Relaxed point defects in Rh2WO6 (P42/mnm)

Each is one defect in a periodic cell, named by the atoms that it adds and removes. Nearby atoms may have rearranged, and its site needn't be the most stable one. Unless it was free, the lattice is the bulk crystal's, which may come from another functional.

One interstitial Na atom (NaO48Rh16W8), relaxed in r2SCAN with the lattice free:
73
Lattice="9.3563 -0.0115 0 -0.0116 9.2231 0 -4.6723 -4.6058 9.0958" pbc="T T T"
W -0.001 0.009 0.033
W 4.684 0.008 0.01
O 1.415 1.349 0.017
O 6.115 1.334 0.014
O 3.24 3.248 0.014
O 7.939 3.233 0.017
W 0 4.585 0.033
W 4.671 4.574 0.01
O 1.418 5.95 0.018
O 7.925 7.856 0.018
O 3.785 0.926 1.413
O 8.461 0.928 1.438
O 0.893 3.654 1.438
O 5.57 3.656 1.413
O 3.784 5.535 1.403
O 8.458 5.519 1.438
O 0.885 8.287 1.438
O 5.559 8.271 1.403
Rh 2.335 2.289 1.535
Rh 7.019 2.293 1.535
Rh 2.336 6.906 1.527
Rh 7.007 6.899 1.527
Rh 0.006 0.008 3.029
Rh 4.692 -0.012 2.993
Rh -0.007 4.586 3.029
Rh 4.662 4.594 2.993
O 3.258 -1.377 3.112
O -1.457 -1.343 3.119
O 1.461 1.362 3.137
O 6.122 1.361 3.114
O -1.462 3.232 3.137
O 3.233 3.222 3.114
O 1.455 5.937 3.119
O 6.096 5.959 3.112
O 0.915 -1.013 4.507
O 5.589 -0.96 4.523
O 3.81 0.941 4.514
W 2.405 2.274 4.529
W 6.95 2.308 4.529
O 5.545 3.641 4.514
O 3.766 5.542 4.523
O -0.917 5.607 4.507
W 2.363 6.895 4.498
W 6.98 6.91 4.498
O -0.91 0.983 4.603
O 0.908 3.61 4.603
O -1.49 -1.419 5.975
O 3.233 -1.425 5.963
O 1.644 1.186 5.956
O 6.089 1.385 5.97
O 3.266 3.198 5.97
O -1.645 3.408 5.956
O 1.488 6.013 5.974
O 6.122 6.007 5.963
Rh 0.021 -0.15 6.063
Rh 4.675 -0.027 6.064
Rh 4.68 4.61 6.064
Rh -0.023 4.744 6.063
Na -0.001 2.297 6.385
Rh -2.354 -2.302 7.58
Rh 2.364 -2.327 7.58
Rh -2.412 2.317 7.577
Rh 2.41 2.277 7.577
O 3.819 -3.707 7.674
O -0.883 -3.637 7.685
O 0.893 -0.992 7.685
O -3.809 -0.922 7.674
O -0.922 0.846 7.66
O 3.82 0.889 7.679
O -3.822 3.704 7.679
O 0.921 3.748 7.66
O 1.427 1.331 9.08
O -1.429 3.263 9.08
